Relaxed structures: amorphous Sb19Ge13Se40Te28

A learned potential made each cell by melting and quenching, and DFT then relaxed it at 0 K.

A cell of the glass, with its volume free (Ge13Sb18Se39Te27), relaxed in r2SCAN+rVV10:
97
Lattice="14.6938 0 0 0 14.6938 0 0 0 14.6938" pbc="T T T"
Se 10.056 14.186 0.157
Te 8.083 7 0.478
Se 9.149 3.213 0.66
Sb 13.601 4.645 0.685
Sb 14.393 8.553 0.745
Se 10.602 10.114 0.671
Te 4.484 8.162 0.821
Te 4.164 12.871 0.76
Se 11.588 6.214 0.97
Se 12.808 1.569 1.33
Te 2.274 9.798 1.327
Se 13.38 12.299 1.43
Se 5.112 4.319 1.475
Se 7.128 0.78 1.92
Se 1.678 2.607 1.868
Sb 4.467 1.864 2.016
Sb 2.309 5.216 2.075
Te 6.053 11.51 2.165
Sb 11.646 14.079 2.355
Se 14.428 5.564 2.949
Se 9.214 12.186 3.04
Te 5.823 8.174 3.316
Sb 7.124 13.616 3.808
Te 12.174 9.175 3.981
Sb 5.663 5.494 4.126
Te 9.493 8.387 4.103
Te 1.26 13.959 4.059
Ge 1.912 1.818 4.182
Te 7.907 3.379 4.156
Te 10.415 2.015 4.364
Se 3.72 12.948 4.458
Sb 1.744 8.578 4.621
Se 13.258 0.259 4.684
Se 4.223 2.049 4.692
Te 2.925 5.494 4.864
Sb 9.719 10.964 5.328
Se 0.628 10.926 5.453
Te 0.226 3.179 5.624
Te 9.423 0.008 5.924
Te 10.822 5.835 6.027
Se 3.817 9.352 6.092
Ge 2.827 11.523 6.118
Ge 8.409 4.824 6.298
Te 0.026 6.892 6.286
Se 6.632 6.362 6.539
Te 12.878 8.901 6.632
Te 7.245 11.47 6.608
Sb 7.082 1.414 6.979
Sb 14.07 14.003 6.992
Se 12.147 4.068 7.381
Te 1.031 1.58 7.694
Se 8.429 3.292 8.124
Se 11.985 0.424 8.202
Se 3.203 12.525 8.255
Se 2.584 4.871 8.385
Se 8.975 8.546 8.454
Te 1.917 8.615 8.466
Se 11.146 11.272 8.641
Se 7.879 14.547 8.969
Se 4.764 1.979 9.213
Sb 12.596 5.85 9.233
Sb 8.575 11.057 9.164
Se 5.677 9.719 9.335
Sb 4.86 4.594 9.628
Ge 3.366 10.505 9.556
Ge 11.882 13.267 9.711
Se 10.185 5.272 10.159
Ge 1.431 5.43 10.41
Te 14.282 12.672 10.421
Ge 9.258 7.422 10.511
Se 0.62 7.7 10.51
Ge 6.387 0.841 10.553
Se 14.096 4.197 10.65
Sb 10.007 1.558 10.743
Se 1.711 1.39 10.977
Se 7.143 6.767 11.41
Te 5.059 13.424 11.382
Ge 5.999 8.851 11.539
Se 10.387 13.777 11.492
Se 7.795 2.006 12.11
Te 3.382 4.79 12.096
Se 10.689 8.471 12.095
Te 2.804 10.905 12.058
Ge 14.502 0.168 12.161
Te 3.562 8.216 12.313
Ge 3.112 0.278 12.467
Se 11.638 2.574 12.588
Te 7.337 10.619 12.934
Se 14.036 9.925 13.28
Se 4.72 1.682 13.637
Se 1.523 13.896 13.801
Sb 9.953 5.231 13.895
Te 0.582 6.413 13.866
Ge 9.162 8.979 13.867
Sb 12.203 11.645 13.919
Sb 6.287 14.275 14.22
Ge 10.869 1.708 14.658

A cell of the glass, with its volume free (Ge13Sb20Se41Te29), relaxed in r2SCAN+rVV10:
103
Lattice="14.926 0 0 0 14.926 0 0 0 14.926" pbc="T T T"
Te 1.899 13.596 0.655
Se 14.767 9.42 0.79
Te 12.32 0.503 0.911
Se 10.926 9.488 0.966
Se 10.471 5.553 1.398
Te 4.729 7.373 1.427
Sb 12.858 7.625 1.352
Te 5.762 11.312 1.42
Sb 13.462 11.547 1.424
Te 7.205 3.704 1.743
Te 3.893 2.902 1.819
Te 1.209 1.989 1.894
Se 0.752 6.153 2.106
Te 7.258 8.108 2.2
Se 9.952 1.504 2.633
Se 0.618 12.692 2.662
Ge 0.295 4.123 3.077
Sb 4.284 13.151 3.081
Sb 12.634 3.562 3.331
Sb 8.455 5.681 3.261
Ge 10.824 9.958 3.281
Sb 3.514 6.024 3.6
Se 8.991 11.427 3.567
Sb 11.388 14.506 3.588
Se 12.951 10.79 4.063
Se 6.383 14.355 4.095
Se 10.708 7.99 4.596
Te 13.483 1.213 4.684
Se 3.911 11.065 4.662
Te 8.487 1.955 4.837
Sb 13.343 8.014 4.812
Se 5.225 2.928 5.233
Se 1.518 3.754 5.153
Te 5.885 6.266 5.279
Te 1.958 7.938 5.332
Te 2.6 14.817 5.322
Ge 5.081 0.649 5.696
Te 12.548 5.136 5.697
Ge 8.75 10.895 5.897
Se 9.646 14.895 6.019
Te 9.651 4.115 6.21
Ge 2.771 12.391 6.29
Se 8.087 8.697 6.418
Te 0.824 5.729 6.6
Se 10.912 11.411 6.688
Se 0.504 11.858 6.718
Se 7.071 12.142 6.947
Sb 11.626 1.616 7.187
Sb 4.526 4.67 7.3
Sb 5.9 9.797 7.454
Te 12.832 8.17 7.692
Se 12.789 14.204 7.65
Se 5.94 0.091 7.83
Sb 0.484 0.471 7.995
Te 14.026 2.957 8.49
Se 3.716 12.266 8.454
Se 2.564 2.367 8.561
Se 0.296 8.429 8.651
Se 4.721 7.15 8.867
Sb 10.313 10.712 9.087
Ge 4.708 1.662 9.159
Se 6.042 3.638 9.198
Sb 1.222 11.722 9.271
Se 8.45 6.348 9.383
Se 9.714 13.297 9.471
Se 10.567 1.676 9.778
Se 6.823 9.966 9.905
Te 12.948 11.265 9.935
Se 11.779 5.382 10.249
Ge 6.604 7.604 10.239
Se 0.626 14.15 10.276
Sb 12.25 14.1 10.352
Ge 12.321 3.073 10.558
Te 0.495 5.172 10.834
Sb 7.417 13.428 10.818
Ge 0.148 7.737 10.977
Se 4.359 0.281 11.135
Ge 9.666 5.841 11.366
Sb 3.61 6.071 11.56
Se 8.048 0.864 11.682
Te 2.479 8.704 11.654
Te 12.858 8.58 12.076
Se 13.158 2.257 12.572
Te 0.583 11.318 12.582
Ge 5.922 1.173 12.672
Te 5.968 7.227 12.718
Se 4.17 12.163 12.705
Se 9.159 4.025 12.776
Se 9.479 7.715 12.782
Se 2.004 2.147 12.953
Te 11.639 12.449 12.983
Se 5.695 3.495 13.095
Te 8.162 11.92 13.161
Sb 0.197 4.036 13.448
Te 12.721 6.382 13.717
Te 14.209 13.473 13.984
Se 2.686 5.657 14.089
Ge 3.564 3.427 14.19
Ge 5.914 12.733 14.208
Sb 2.682 10.998 14.496
Sb 8.463 5.824 14.593
Te 10.09 14.016 14.713
Se 5.771 0.103 14.807

A cell of the glass, with its volume free (Ge13Sb18Se39Te27), relaxed in r2SCAN+rVV10:
97
Lattice="14.649 0 0 0 14.649 0 0 0 14.649" pbc="T T T"
Te 11.016 8.728 0.048
Te 10.431 2.701 0.246
Te 1.854 2.884 0.247
Sb 12.37 11.86 0.23
Se 7.527 10.758 0.516
Te 4.816 6.111 0.612
Te 13.839 14.269 0.618
Te 6.962 2.617 0.813
Te 1.731 13.238 0.997
Ge 8.972 12.59 1.18
Sb 2.447 7.508 1.253
Se 14.572 9.9 1.701
Se 8.538 6.561 1.897
Se 13.549 5.396 1.995
Se 4.703 2.277 2.058
Ge 0.622 3.796 2.376
Se 10.864 11.799 2.478
Sb 9.693 8.982 2.557
Sb 9.044 3.116 2.727
Ge 4.401 4.578 2.654
Te 4.84 12.543 2.663
Sb 7.314 14.045 2.807
Se 10.356 0.809 2.982
Se 5.719 9.034 3.277
Sb 1.128 11.456 3.481
Ge 6.99 6.991 3.606
Te 1.991 0.778 3.684
Se 2.27 4.901 3.721
Se 11.821 8.147 3.835
Te 14.184 1.971 3.851
Te 3.416 8.226 3.883
Se 13.64 12.775 4.045
Se 5.941 5.034 4.444
Te 8.232 12.407 4.895
Se 10.646 4.669 5.226
Ge 10.454 7.006 5.383
Te 4.458 12.66 5.437
Sb 9.989 14.599 5.429
Se 8.25 7.89 5.46
Te 0.72 9.217 5.596
Se 8.294 1.898 5.839
Se 14.246 5.235 6.24
Se 4.498 2.103 6.266
Sb 2.704 0.202 6.468
Te 14.289 12.827 6.534
Sb 6.381 0.519 7.031
Se 13.519 10.418 6.956
Te 12.459 1.676 7.15
Sb 12.084 4.473 7.455
Se 11.165 7.836 7.532
Sb 2.611 10.864 7.476
Se 4.658 9.21 7.559
Sb 0.045 6.953 8.13
Se 2.508 6.024 8.427
Te 10.461 12.01 8.367
Se 8.731 4.731 8.494
Te 7.699 12.366 8.623
Te 1.638 2.24 8.705
Sb 10.232 1.197 8.918
Se 7.559 8.447 8.944
Te 4.212 13.072 8.904
Ge 9.434 6.988 8.968
Ge 3.469 8.07 9.252
Se 0.056 12.815 9.595
Te 6.78 1.577 9.672
Se 1.707 9.575 9.741
Sb 5.727 4.217 10.118
Se 13.656 5.476 10.068
Se 11.197 13.748 10.093
Sb 14.452 0.73 10.154
Sb 3.854 1.037 10.804
Ge 9.392 4.543 10.814
Sb 1.324 4.727 10.999
Se 10.484 6.648 11.042
Te 11.128 2.645 11.147
Ge 6.604 8.502 11.146
Se 4.605 7.202 11.163
Ge 7.61 11.921 11.223
Sb 2.099 12.319 11.223
Se 5.658 10.612 11.618
Se 9.57 10.607 11.619
Se 4.115 3.438 12.042
Se 1.578 0.222 12.15
Se 7.415 4.306 12.095
Se 1.588 6.865 12.649
Se 0.089 10.982 12.635
Te 7.366 14.044 12.776
Se 7.574 7.607 13.097
Te 4.649 13.982 13.14
Te 14.317 3.265 13.176
Te 13.886 7.647 13.168
Ge 8.827 9.553 13.601
Te 10.347 13.664 13.894
Se 10.754 5.086 14.037
Ge 13.145 5.389 14.301
Se 3.384 9.604 14.621
Ge 1.334 10.811 14.617

A cell of the glass, with its volume free (Ge13Sb20Se41Te29), relaxed in r2SCAN+rVV10:
103
Lattice="14.9645 0 0 0 14.9645 0 0 0 14.9645" pbc="T T T"
Sb 12.166 13.593 0.071
Ge 4.253 8.74 0.427
Te 5.895 0.924 1.104
Sb 11.576 6.463 1.234
Se 3.444 3.881 1.323
Se 2.229 0.326 1.387
Sb 1.244 6.211 1.495
Sb 12.109 2.875 1.826
Ge 14.851 0.389 1.853
Se 11.782 10.729 1.895
Te 14.325 8.34 1.978
Ge 5.375 11.862 1.967
Te 10.321 14.518 2.049
Te 8.799 6.065 2.09
Se 6.012 9.593 2.161
Sb 9.225 11.89 2.189
Se 14.122 13.121 2.268
Te 7.546 2.963 2.384
Sb 5.141 5.513 2.461
Se 3.283 7.516 2.564
Se 6.878 13.35 2.985
Se 14.312 2.326 3.089
Te 12.057 5.053 3.649
Ge 2.704 14.783 3.625
Te 1.535 10.698 3.917
Te 3.727 12.356 4.05
Se 11.971 10.746 4.264
Se 4.402 1.065 4.714
Sb 2.423 3.596 4.685
Se 0.928 5.789 4.652
Sb 13.723 12.706 4.914
Te 8.697 2.392 4.989
Se 4.658 4.881 4.997
Se 0.88 14.949 5.075
Te 6.815 10.836 5.278
Sb 9.798 13.291 5.423
Te 12.054 14.911 5.685
Te 6.698 8.13 5.865
Se 10.084 6.609 6.079
Te 7.743 0.162 6.325
Te 2.567 9.42 6.278
Sb 7.399 4.516 6.778
Sb 2.952 0.35 6.939
Se 13.763 7.916 7.042
Sb 0.256 5.657 7.171
Se 12.993 4.292 7.262
Te 2.101 3.017 7.458
Ge 11.944 6.392 7.547
Te 6.198 12.012 7.652
Sb 8.867 8.137 7.819
Te 3.353 11.413 7.933
Se 5.805 2.871 7.995
Se 3.47 6.565 7.991
Te 12.647 11.444 7.957
Te 9.967 12 7.991
Se 9.387 3.563 8.23
Se 0.712 13.593 8.642
Sb 5.292 8.245 8.864
Se 7.298 6.425 9.086
Te 11.961 0.596 9.185
Ge 7.642 2.499 9.473
Ge 13.44 13.476 9.46
Se 4.103 0.112 9.59
Se 11.162 6.964 9.656
Sb 13.65 8.532 10.119
Te 7.995 0.017 10.209
Ge 2.779 6.349 10.288
Ge 1.976 14.687 10.406
Te 0.155 6.066 10.509
Se 1.067 9.909 10.569
Se 0.53 1.614 10.737
Se 10.908 3.466 11.044
Se 3.535 4.203 11.018
Te 7.795 9.426 11.09
Te 10.319 10.566 11.207
Se 4.119 8.01 11.267
Se 7.007 3.806 11.356
Te 6.077 11.559 11.36
Se 13.354 12.696 11.726
Sb 12.218 1.364 11.9
Ge 0.525 11.636 12.017
Se 6.616 0.237 12.335
Se 2.243 13.26 12.289
Sb 1.628 3.228 12.462
Ge 9.094 3.963 12.48
Se 10.614 14.462 12.812
Te 9.476 6.495 12.889
Te 12.899 7.968 12.989
Se 3.295 1.451 13.336
Te 10.836 9.969 13.853
Ge 6.003 10.653 13.869
Se 1.733 7.267 14.053
Sb 8.378 0.274 14.318
Sb 5.073 3.055 14.335
Ge 14.905 8.785 14.433
Se 0.441 11.093 14.352
Te 8.516 11.889 14.387
Se 5.491 6.685 14.535
Se 9.082 2.868 14.562
Se 13.726 0.761 14.739
Se 4.616 12.513 14.83
Se 12.715 4.516 14.867
Sb 7.841 7.668 14.896

A cell of the glass, with its volume free (Ge13Sb18Se39Te27), relaxed in r2SCAN+rVV10:
97
Lattice="14.717 0 0 0 14.717 0 0 0 14.717" pbc="T T T"
Se 1.208 0.651 0.416
Ge 3.113 13.921 0.358
Se 5.045 0.62 0.465
Te 5.347 4.714 0.513
Te 2.492 9.51 0.834
Te 8.217 14.521 0.801
Te 10.848 13.604 1.333
Se 11.959 7.125 1.493
Sb 4.723 7.814 1.504
Sb 9.357 8.005 1.913
Se 1.808 3.845 2.037
Se 13.039 1.996 2.23
Sb 13.27 10.227 2.194
Sb 10.777 4.23 2.407
Sb 7.367 11.592 2.468
Se 2.932 12.966 2.54
Se 6.083 3.365 2.551
Sb 4.181 1.621 2.811
Se 8.517 5.662 2.901
Se 9.36 2.152 3.122
Te 1.013 9.127 3.137
Te 13.934 12.838 3.174
Te 6.582 8.986 3.404
Ge 5.139 12.819 3.45
Ge 0.139 2.873 3.505
Sb 11.417 0.78 3.941
Ge 2.225 5.047 4.077
Te 3.907 7.057 4.084
Te 6.024 0.331 4.485
Te 1.017 0.818 4.86
Se 14.652 4.857 4.851
Se 8.317 12.001 4.941
Te 11.208 7.966 5.014
Se 4.383 11.493 5.289
Sb 9.707 5.399 5.483
Te 14.561 11.506 5.566
Se 3.622 3.833 5.658
Se 12.237 2.364 5.946
Ge 6.45 11.797 6.418
Te 8.32 2.721 6.635
Se 7.531 6.381 6.578
Ge 2.053 2.363 6.65
Te 12.229 12.531 6.759
Se 1.626 7.206 6.853
Te 9.814 8.685 7.287
Ge 10.635 2.013 7.633
Se 6.58 9.974 7.939
Se 6.45 13.661 7.894
Se 0.334 3.405 7.972
Sb 14.194 8.115 8.01
Sb 3.326 9.829 8.216
Se 3.042 1.003 8.33
Ge 7.671 4.648 8.289
Te 11.032 6.033 8.33
Te 11.53 10.602 8.544
Se 10.168 14.594 8.545
Se 5.432 4.003 8.856
Te 0.584 10.522 8.878
Sb 2.532 5.912 8.98
Ge 1.026 1.648 9.442
Se 11.489 3.385 9.381
Se 14.303 14.507 9.492
Sb 6.354 11.888 9.815
Se 3.686 7.981 10.007
Se 3.766 11.642 10.009
Te 14.671 6.347 10.388
Sb 9.199 5.255 10.494
Sb 7.615 1.481 10.64
Sb 11.684 0.584 10.723
Te 7.163 7.226 10.716
Ge 5.754 5.065 10.992
Te 9.218 9.908 11.06
Te 1.17 13.398 11.539
Se 1.336 2.706 11.571
Se 11.705 12.802 11.732
Se 6.094 14.389 11.848
Te 0.534 8.403 12.135
Se 7.225 3.587 12.206
Se 9.508 1.066 12.319
Te 3.568 5.55 12.345
Se 11.292 7.039 12.334
Sb 11.78 9.664 12.643
Ge 0.552 0.843 12.856
Sb 8.131 13.149 13.012
Se 12.98 1.377 13.257
Se 3.062 12.434 13.324
Ge 8.341 9.464 13.471
Te 3.826 3.035 13.565
Se 14.003 4.767 13.873
Te 6.268 10.975 13.895
Sb 12.904 13.459 13.95
Ge 11.9 5.805 14.248
Te 0.797 6.774 14.429
Se 8.093 7.293 14.415
Se 13.875 10.567 14.446
Se 10.36 4.018 14.574
Se 10.245 10.37 14.647

A cell of the glass, with its volume free (Ge13Sb20Se41Te29), relaxed in r2SCAN+rVV10:
103
Lattice="14.9658 0 0 0 14.9658 0 0 0 14.9658" pbc="T T T"
Te 14.16 6.46 0.249
Te 10.162 8.612 0.492
Te 13.989 11.353 0.463
Se 3.423 12.164 0.504
Se 0.962 14.869 0.574
Ge 3.353 6.799 0.862
Te 9.616 1.139 0.974
Se 5.927 2.913 1.161
Ge 1.215 12.655 1.251
Se 2.313 8.883 1.352
Te 1.638 4.971 1.698
Te 5.647 6.848 2.092
Te 7.078 0.925 2.313
Te 10.4 6.713 2.497
Se 9.107 12.188 2.515
Se 4.038 0.651 2.718
Te 13.196 3.701 2.801
Te 5.219 9.542 2.864
Te 10.553 2.896 3.011
Se 14.474 9.351 3.09
Sb 12.018 10.162 3.138
Sb 11.124 13.766 3.095
Te 1.598 12.066 3.805
Ge 3.645 13.731 4.03
Se 14.246 0.359 4.203
Te 7.547 9.101 4.275
Se 5.602 12.44 4.327
Se 1.948 7.035 4.503
Sb 6.087 4.328 4.554
Se 2.439 3.341 4.822
Se 12.291 12.112 4.826
Te 10.945 8.19 4.894
Se 9.506 14.698 4.915
Sb 14.345 7.495 4.961
Sb 14.127 2.681 5.305
Te 8.733 4.596 5.364
Se 5.921 2.033 6.001
Sb 0.129 13.906 6.175
Se 2.889 14.591 6.23
Se 5.173 6.046 6.331
Ge 3.593 1.988 6.362
Ge 6.297 8.248 6.371
Se 11.766 2.75 6.529
Sb 2.309 5.45 6.524
Sb 6.705 13.672 6.506
Se 4.412 9.731 6.615
Ge 10.677 0.673 6.728
Te 0.187 9.55 6.804
Se 8.085 11.66 7.449
Se 14.624 5.666 7.555
Se 11.332 9.971 7.657
Se 12.1 13.929 7.724
Se 0.357 0.956 7.948
Se 8.011 7.48 7.853
Sb 9.072 3.879 8.225
Te 8.724 0.904 8.379
Se 4.99 13.296 8.47
Se 3.221 2.61 8.619
Ge 0.339 7.691 8.61
Ge 3.79 9.531 8.881
Ge 13.445 0.292 9.162
Te 11.05 6.4 9.232
Sb 13.199 10.66 9.34
Te 1.92 11.319 9.33
Ge 6.612 11.802 9.311
Sb 5.662 2.002 9.416
Sb 9.676 8.867 9.355
Te 6.689 4.597 9.543
Te 2.789 7.18 9.478
Se 12.587 2.47 9.925
Se 5.709 9.773 10.258
Se 13.985 8.413 10.454
Se 14.305 13.927 10.922
Se 7.749 12.655 11.166
Se 9.209 3.166 11.305
Se 14.895 5.173 11.459
Se 11.72 11.016 11.576
Se 10.427 14.592 11.619
Se 1.167 1.668 11.675
Ge 11.102 1.873 11.836
Ge 14.204 2.978 11.766
Se 8.683 7.129 11.823
Sb 2.38 4.081 12.041
Te 3.549 13.964 11.951
Te 4.831 1.836 12.101
Sb 10.671 5.557 12.121
Te 2.103 11.425 12.059
Ge 12.331 13.227 12.081
Sb 5.854 12.027 12.883
Te 3.175 6.987 13.235
Se 5.832 5.028 13.338
Se 12.648 2.522 13.546
Te 12.224 7.872 13.633
Sb 7.297 2.926 13.884
Sb 0.868 8.483 14.137
Sb 7.542 6.9 14.191
Se 7.468 10.386 14.497
Se 6.609 13.972 14.467
Te 1.626 3.09 14.574
Te 12.587 13.565 14.659
Te 9.322 4.854 14.924
Sb 8.8 12.503 14.878
Sb 3.545 14.754 14.936
